Relaxed structures: P6/mmm YCu5(10-10) on Fm-3m TaN(100)

4 cells of YCu5(10-10) on 8 of TaN(100), with [1-21-3] along [011]; the film is strained by +0.1% and −4.0% in the plane and +2.3% along its normal. The learned potential PET-MAD placed the film on the substrate, for up to three pairs of terminations. DFT then relaxed up to 6 Å on each side of the interface, with the rest of the substrate held and the rest of the film rigid, and the same atoms of each slab alone.

The interface (60 Cu, 48 N, 48 Ta and 12 Y atoms), relaxed in r2SCAN+rVV10:
168
Lattice="-6.2063 0 0 -3.1032 -12.4126 0 0 0 38.4" pbc="T T F"
N -6.484 -9.41 6.615
N -3.381 -9.41 6.615
N -6.484 -6.307 6.615
N -3.381 -6.307 6.615
N -6.484 -3.204 6.615
N -3.381 -3.204 6.615
N -3.381 -0.101 6.615
N -0.277 -0.101 6.615
Ta -8.037 -10.965 6.977
Ta -4.934 -10.965 6.977
Ta -8.037 -7.862 6.977
Ta -4.934 -7.862 6.977
Ta -4.934 -4.759 6.977
Ta -1.831 -4.759 6.977
Ta -4.934 -1.655 6.977
Ta -1.831 -1.655 6.977
Ta -6.444 -9.388 8.902
Ta -3.341 -9.388 8.902
Ta -6.444 -6.285 8.902
Ta -3.341 -6.285 8.902
Ta -6.444 -3.182 8.902
Ta -3.341 -3.182 8.902
Ta -3.341 -0.079 8.902
Ta -0.238 -0.079 8.902
N -7.995 -10.936 9.153
N -4.892 -10.936 9.153
N -7.995 -7.833 9.153
N -4.892 -7.833 9.153
N -4.892 -4.73 9.153
N -1.789 -4.73 9.153
N -4.892 -1.627 9.153
N -1.789 -1.627 9.153
N -6.507 -9.402 11.157
N -3.404 -9.402 11.157
N -6.507 -6.299 11.157
N -3.404 -6.299 11.157
N -6.507 -3.196 11.157
N -3.404 -3.196 11.157
N -3.404 -0.093 11.157
N -0.301 -0.093 11.157
Ta -8.05 -10.951 11.368
Ta -4.947 -10.951 11.368
Ta -8.05 -7.848 11.368
Ta -4.947 -7.848 11.368
Ta -4.947 -4.744 11.368
Ta -1.844 -4.744 11.368
Ta -4.947 -1.641 11.368
Ta -1.844 -1.641 11.368
Ta -3.286 -12.382 13.365
Ta -3.215 -9.434 13.37
Ta -6.567 -9.329 13.366
Ta -6.338 -6.257 13.38
Ta -3.528 -6.288 13.371
Ta -6.517 -3.257 13.373
Ta -3.216 -3.102 13.381
Ta -3.235 -0.18 13.35
N -7.869 -11.011 13.618
N -4.924 -10.874 13.573
N -4.89 -7.964 13.61
N -8.029 -7.698 13.574
N -1.838 -4.839 13.589
N -4.843 -4.597 13.602
N -4.917 -1.649 13.552
N -1.635 -1.585 13.632
N -3.298 -12.381 15.628
N -6.572 -9.357 15.613
N -3.273 -9.403 15.648
N -3.478 -6.334 15.599
N -6.368 -6.226 15.602
N -6.471 -3.284 15.591
N -3.234 -3.091 15.614
N -3.302 -0.191 15.585
Ta -7.886 -11.005 15.838
Ta -4.962 -10.894 15.77
Ta -4.951 -7.946 15.85
Ta -8.039 -7.7 15.783
Ta -1.856 -4.821 15.838
Ta -4.813 -4.659 15.847
Ta -4.914 -1.668 15.778
Ta -1.623 -1.592 15.855
Ta -6.36 -12.327 17.795
Ta -3.385 -9.433 17.807
Ta -6.399 -6.493 17.807
Ta -6.401 -2.969 17.825
Ta -6.339 -9.324 17.902
Ta -3.197 -6.121 17.903
Ta -3.398 -3.339 17.877
Ta -0.237 -0.197 17.902
N -4.794 -10.95 18.02
N -7.996 -10.903 18.017
N -8.027 -7.886 17.988
N -5.031 -4.768 18.011
N -1.56 -4.702 17.999
N -4.726 -1.597 17.981
N -1.923 -1.632 18.009
N -4.71 -7.785 18.055
Cu -4.942 -10.931 20.07
Cu -7.325 -7.807 20.138
Cu -5.744 -1.672 20.231
Y -6.577 -4.721 20.284
Cu -3.4 -4.71 20.312
Y -2.443 -1.637 20.341
Y -8.022 -10.946 20.358
Y -4.367 -7.76 20.393
Cu -6.152 -9.393 21.685
Cu -2.276 -6.3 21.731
Cu -4.535 -3.161 21.741
Cu -0.64 -0.044 21.709
Cu -5.894 -11.706 22.421
Cu -4.001 -10.145 22.408
Cu -8.277 -8.607 22.424
Cu -4.726 -0.848 22.447
Cu -6.358 -7.057 22.474
Cu -4.39 -5.5 22.489
Cu -2.423 -3.949 22.503
Cu -6.66 -2.397 22.493
Cu -8.053 -10.93 23.21
Cu -4.197 -7.835 23.238
Cu -6.507 -4.728 23.221
Cu -2.6 -1.61 23.228
Y -6.124 -9.382 24.644
Cu -3.016 -9.384 24.649
Cu -5.351 -6.278 24.675
Y -2.245 -6.273 24.66
Y -4.558 -3.167 24.663
Cu -1.449 -3.167 24.678
Cu -3.779 -0.062 24.653
Y -0.677 -0.062 24.65
Cu -8.053 -10.929 26.128
Cu -4.174 -7.826 26.128
Cu -6.502 -4.723 26.128
Cu -2.623 -1.62 26.128
Cu -5.92 -11.705 26.864
Cu -3.981 -10.153 26.864
Cu -8.248 -8.602 26.864
Cu -6.308 -7.05 26.864
Cu -4.369 -5.499 26.864
Cu -2.429 -3.947 26.864
Cu -6.696 -2.395 26.864
Cu -4.756 -0.844 26.864
Cu -6.115 -9.379 27.56
Cu -2.236 -6.276 27.56
Cu -4.563 -3.172 27.56
Cu -0.684 -0.069 27.56
Cu -4.951 -10.93 29.03
Cu -7.279 -7.827 29.03
Cu -3.399 -4.723 29.03
Cu -5.727 -1.62 29.03
Y -8.055 -10.929 29.077
Y -4.176 -7.825 29.077
Y -6.504 -4.722 29.077
Y -2.625 -1.619 29.077
Cu -6.117 -9.379 30.615
Cu -2.238 -6.276 30.615
Cu -4.565 -3.173 30.615
Cu -0.686 -0.069 30.615
Cu -5.958 -11.735 31.118
Cu -3.951 -10.13 31.122
Cu -8.285 -8.632 31.118
Cu -6.278 -7.026 31.122
Cu -4.406 -5.529 31.118
Cu -2.399 -3.923 31.122
Cu -6.734 -2.425 31.118
Cu -4.727 -0.82 31.122
Cu -8.058 -10.932 31.863
Cu -4.179 -7.828 31.863
Cu -6.507 -4.725 31.863
Cu -2.628 -1.622 31.863

The strained slab of P6/mmm YCu5(10-10) alone (60 Cu and 12 Y atoms), relaxed in r2SCAN+rVV10:
72
Lattice="-6.2063 0 0 -3.1032 -12.4126 0 0 0 25.6" pbc="T T F"
Y -8.04 -10.932 7.045
Cu -4.939 -10.927 7.027
Cu -7.265 -7.827 7.027
Y -4.163 -7.83 7.048
Y -6.487 -4.724 7.047
Cu -3.387 -4.72 7.026
Cu -5.709 -1.616 7.027
Y -2.61 -1.619 7.047
Cu -6.104 -9.378 8.46
Cu -2.222 -6.272 8.453
Cu -4.549 -3.169 8.457
Cu -0.671 -0.066 8.456
Cu -5.916 -11.714 9.165
Cu -3.957 -10.141 9.162
Cu -8.246 -8.607 9.165
Cu -6.285 -7.038 9.163
Cu -4.365 -5.508 9.164
Cu -2.406 -3.936 9.164
Cu -6.694 -2.404 9.161
Cu -4.734 -0.832 9.167
Cu -8.039 -10.926 9.91
Cu -4.164 -7.825 9.913
Cu -6.488 -4.721 9.911
Cu -2.61 -1.618 9.912
Y -6.1 -9.376 11.372
Cu -2.997 -9.376 11.373
Cu -5.325 -6.272 11.373
Y -2.221 -6.273 11.37
Y -4.548 -3.17 11.371
Cu -1.445 -3.169 11.373
Cu -3.773 -0.065 11.373
Y -0.669 -0.066 11.37
Cu -8.039 -10.927 12.83
Cu -4.16 -7.824 12.83
Cu -6.488 -4.72 12.83
Cu -2.609 -1.617 12.83
Cu -5.906 -11.702 13.566
Cu -3.966 -10.15 13.566
Cu -8.233 -8.599 13.566
Cu -6.294 -7.047 13.566
Cu -4.354 -5.496 13.566
Cu -2.415 -3.944 13.566
Cu -6.682 -2.392 13.566
Cu -4.742 -0.841 13.566
Cu -6.1 -9.376 14.262
Cu -2.221 -6.273 14.262
Cu -4.549 -3.169 14.262
Cu -0.67 -0.066 14.262
Cu -4.937 -10.927 15.731
Cu -7.264 -7.824 15.731
Cu -3.385 -4.721 15.731
Cu -5.713 -1.617 15.731
Y -8.041 -10.926 15.779
Y -4.162 -7.823 15.779
Y -6.489 -4.719 15.779
Y -2.611 -1.616 15.779
Cu -6.103 -9.376 17.317
Cu -2.224 -6.273 17.317
Cu -4.551 -3.17 17.317
Cu -0.672 -0.066 17.317
Cu -5.944 -11.732 17.82
Cu -3.937 -10.127 17.824
Cu -8.271 -8.629 17.82
Cu -6.264 -7.024 17.824
Cu -4.392 -5.526 17.82
Cu -2.385 -3.92 17.824
Cu -6.72 -2.422 17.82
Cu -4.712 -0.817 17.824
Cu -8.044 -10.929 18.565
Cu -4.165 -7.825 18.565
Cu -6.492 -4.722 18.565
Cu -2.614 -1.619 18.565

The interface (60 Cu, 48 N, 48 Ta and 12 Y atoms), relaxed in r2SCAN+rVV10:
168
Lattice="-6.2063 0 0 -3.1032 -12.4126 0 0 0 38.4" pbc="T T F"
N -6.484 -9.41 6.875
N -3.381 -9.41 6.875
N -6.484 -6.307 6.875
N -3.381 -6.307 6.875
N -6.484 -3.204 6.875
N -3.381 -3.204 6.875
N -3.381 -0.101 6.875
N -0.277 -0.101 6.875
Ta -8.037 -10.965 7.236
Ta -4.934 -10.965 7.236
Ta -8.037 -7.862 7.236
Ta -4.934 -7.862 7.236
Ta -4.934 -4.759 7.236
Ta -1.831 -4.759 7.236
Ta -4.934 -1.655 7.236
Ta -1.831 -1.655 7.236
Ta -6.444 -9.388 9.162
Ta -3.341 -9.388 9.162
Ta -6.444 -6.285 9.162
Ta -3.341 -6.285 9.162
Ta -6.444 -3.182 9.162
Ta -3.341 -3.182 9.162
Ta -3.341 -0.079 9.162
Ta -0.238 -0.079 9.162
N -7.995 -10.936 9.413
N -4.892 -10.936 9.413
N -7.995 -7.833 9.413
N -4.892 -7.833 9.413
N -4.892 -4.73 9.413
N -1.789 -4.73 9.413
N -4.892 -1.627 9.413
N -1.789 -1.627 9.413
N -6.507 -9.402 11.416
N -3.404 -9.402 11.416
N -6.507 -6.299 11.416
N -3.404 -6.299 11.416
N -6.507 -3.196 11.416
N -3.404 -3.196 11.416
N -3.404 -0.093 11.416
N -0.301 -0.093 11.416
Ta -8.05 -10.951 11.627
Ta -4.947 -10.951 11.627
Ta -8.05 -7.848 11.627
Ta -4.947 -7.848 11.627
Ta -4.947 -4.744 11.627
Ta -1.844 -4.744 11.627
Ta -4.947 -1.641 11.627
Ta -1.844 -1.641 11.627
Ta -3.555 -9.317 13.637
Ta -6.627 -6.299 13.633
Ta -3.302 -3.275 13.647
Ta -6.358 -3.075 13.622
Ta -0.096 -0.172 13.648
Ta -6.56 -12.41 13.67
N -4.805 -11.117 13.748
N -8.127 -10.777 13.722
Ta -6.38 -9.405 13.705
Ta -3.246 -6.201 13.65
N -8.057 -7.945 13.848
N -4.952 -7.629 13.757
N -4.957 -4.77 13.798
N -1.843 -1.565 13.759
N -1.672 -4.615 13.879
N -4.729 -1.705 13.903
Ta -7.914 -10.983 15.835
Ta -5.017 -10.845 15.868
N -3.34 -9.4 15.892
Ta -5.008 -7.981 15.858
N -6.41 -6.262 15.922
N -3.546 -6.333 15.871
N -6.463 -3.302 15.904
N -3.216 -3.129 15.911
Ta -1.56 -1.628 15.902
N -3.279 -0.176 15.893
N -0.218 0 15.888
N -6.596 -9.336 15.971
Ta -1.903 -4.882 16.05
Ta -4.808 -4.637 16.022
Ta -8.104 -7.719 16.082
Ta -4.889 -1.682 16.12
N -4.928 -10.908 17.948
N -8.055 -10.904 18.006
N -4.939 -7.925 18.002
N -1.778 -1.55 18.004
Ta -6.422 -6.388 18.147
Ta -3.175 -6.309 18.125
N -4.861 -4.813 18.133
N -1.765 -4.62 18.104
Ta -6.313 -3.069 18.148
Ta -3.537 -3.064 18.141
Ta -3.507 -0.036 18.094
Ta -3.288 -9.325 18.152
N -7.807 -8.001 18.183
N -5.118 -1.364 18.281
Ta -0.49 0 18.723
Ta -6.351 -9.426 18.755
Cu -7.146 -4.75 20.038
Cu -2.475 -1.49 20.036
Cu -8.167 -10.895 20.141
Cu -4.511 -7.733 20.055
Cu -4.805 -5.306 20.503
Cu -4.777 -0.937 20.626
Cu -6.02 -11.667 20.697
Cu -4.168 -10.082 20.662
Cu -2.311 -8.538 20.692
Cu -6.619 -6.96 20.831
Cu -2.793 -3.72 20.87
Cu -6.817 -2.491 20.875
Cu -2.671 -6.2 21.164
Cu -0.732 -0.025 21.291
Cu -6.342 -9.324 21.356
Cu -4.808 -3.149 21.629
Y -8.247 -10.871 22.907
Cu -5.119 -10.885 22.874
Cu -7.578 -7.771 22.901
Y -4.412 -7.774 22.875
Cu -3.645 -4.781 22.918
Y -6.79 -4.747 22.878
Cu -5.924 -1.507 22.943
Y -2.794 -1.53 22.899
Cu -6.33 -9.327 24.328
Cu -4.79 -3.139 24.328
Cu -2.475 -6.251 24.41
Cu -0.896 -0.001 24.38
Cu -6.145 -11.663 25.1
Cu -4.206 -10.112 25.099
Cu -2.267 -8.56 25.1
Cu -6.533 -7.009 25.099
Cu -4.594 -5.457 25.1
Cu -2.654 -3.905 25.099
Cu -0.715 -2.354 25.1
Cu -4.982 -0.802 25.099
Cu -8.279 -10.888 25.835
Cu -4.4 -7.785 25.835
Cu -6.727 -4.682 25.835
Cu -2.848 -1.579 25.835
Y -6.34 -9.336 27.279
Cu -3.237 -9.336 27.279
Cu -5.564 -6.233 27.279
Y -2.461 -6.232 27.279
Y -4.788 -3.129 27.279
Cu -1.685 -3.13 27.279
Cu -4.013 -0.027 27.279
Y -0.909 -0.026 27.279
Cu -8.279 -10.889 28.737
Cu -4.4 -7.786 28.737
Cu -6.728 -4.682 28.737
Cu -2.849 -1.579 28.737
Cu -6.152 -11.67 29.481
Cu -4.202 -10.108 29.48
Cu -2.273 -8.566 29.481
Cu -6.53 -7.005 29.48
Cu -4.601 -5.463 29.481
Cu -2.651 -3.902 29.48
Cu -0.722 -2.36 29.481
Cu -4.978 -0.798 29.48
Cu -6.34 -9.338 30.185
Cu -2.461 -6.234 30.185
Cu -4.789 -3.131 30.185
Cu -0.91 -0.028 30.185
Y -8.28 -10.894 31.593
Cu -5.179 -10.889 31.625
Cu -7.507 -7.786 31.625
Y -4.401 -7.791 31.593
Y -6.729 -4.688 31.593
Cu -3.628 -4.683 31.625
Cu -5.955 -1.579 31.625
Y -2.85 -1.585 31.593

The strained slab of P6/mmm YCu5(10-10) alone (60 Cu and 12 Y atoms), relaxed in r2SCAN+rVV10:
72
Lattice="-6.2063 0 0 -3.1032 -12.4126 0 0 0 25.6" pbc="T T F"
Cu -8.417 -10.885 7.063
Cu -4.538 -7.782 7.063
Cu -6.866 -4.679 7.063
Cu -2.987 -1.576 7.063
Cu -6.313 -11.684 7.769
Cu -4.315 -10.086 7.768
Cu -2.434 -8.581 7.769
Cu -6.642 -6.983 7.768
Cu -4.762 -5.478 7.769
Cu -2.763 -3.88 7.769
Cu -0.883 -2.374 7.769
Cu -5.091 -0.777 7.768
Cu -6.478 -9.333 8.26
Cu -2.599 -6.23 8.26
Cu -4.926 -3.127 8.26
Cu -1.047 -0.024 8.26
Y -8.417 -10.884 9.829
Y -4.538 -7.781 9.829
Y -6.865 -4.678 9.829
Y -2.986 -1.575 9.829
Cu -5.313 -10.884 9.861
Cu -7.64 -7.781 9.861
Cu -3.761 -4.678 9.861
Cu -6.089 -1.575 9.861
Cu -6.476 -9.332 11.331
Cu -2.597 -6.229 11.331
Cu -4.925 -3.126 11.331
Cu -1.046 -0.023 11.331
Cu -6.282 -11.659 12.038
Cu -4.342 -10.108 12.038
Cu -2.403 -8.556 12.038
Cu -6.67 -7.005 12.038
Cu -4.73 -5.453 12.038
Cu -2.791 -3.901 12.038
Cu -0.851 -2.35 12.038
Cu -5.118 -0.798 12.038
Cu -8.415 -10.884 12.774
Cu -4.536 -7.781 12.774
Cu -6.863 -4.678 12.774
Cu -2.985 -1.574 12.774
Y -6.476 -9.331 14.218
Cu -3.373 -9.332 14.218
Cu -5.7 -6.229 14.218
Y -2.597 -6.228 14.218
Y -4.925 -3.125 14.218
Cu -1.822 -3.126 14.218
Cu -4.149 -0.023 14.218
Y -1.046 -0.022 14.218
Cu -8.415 -10.884 15.676
Cu -4.537 -7.781 15.676
Cu -6.864 -4.678 15.676
Cu -2.985 -1.575 15.676
Cu -6.289 -11.665 16.419
Cu -4.339 -10.104 16.418
Cu -2.41 -8.562 16.419
Cu -6.666 -7.001 16.418
Cu -4.737 -5.459 16.419
Cu -2.787 -3.897 16.418
Cu -0.858 -2.356 16.419
Cu -5.115 -0.794 16.418
Cu -6.477 -9.333 17.123
Cu -2.598 -6.23 17.123
Cu -4.925 -3.127 17.123
Cu -1.046 -0.024 17.123
Y -8.417 -10.89 18.532
Y -4.538 -7.787 18.532
Y -6.865 -4.683 18.532
Y -2.986 -1.58 18.532
Cu -5.316 -10.885 18.564
Cu -7.643 -7.782 18.564
Cu -3.764 -4.678 18.564
Cu -6.091 -1.575 18.564
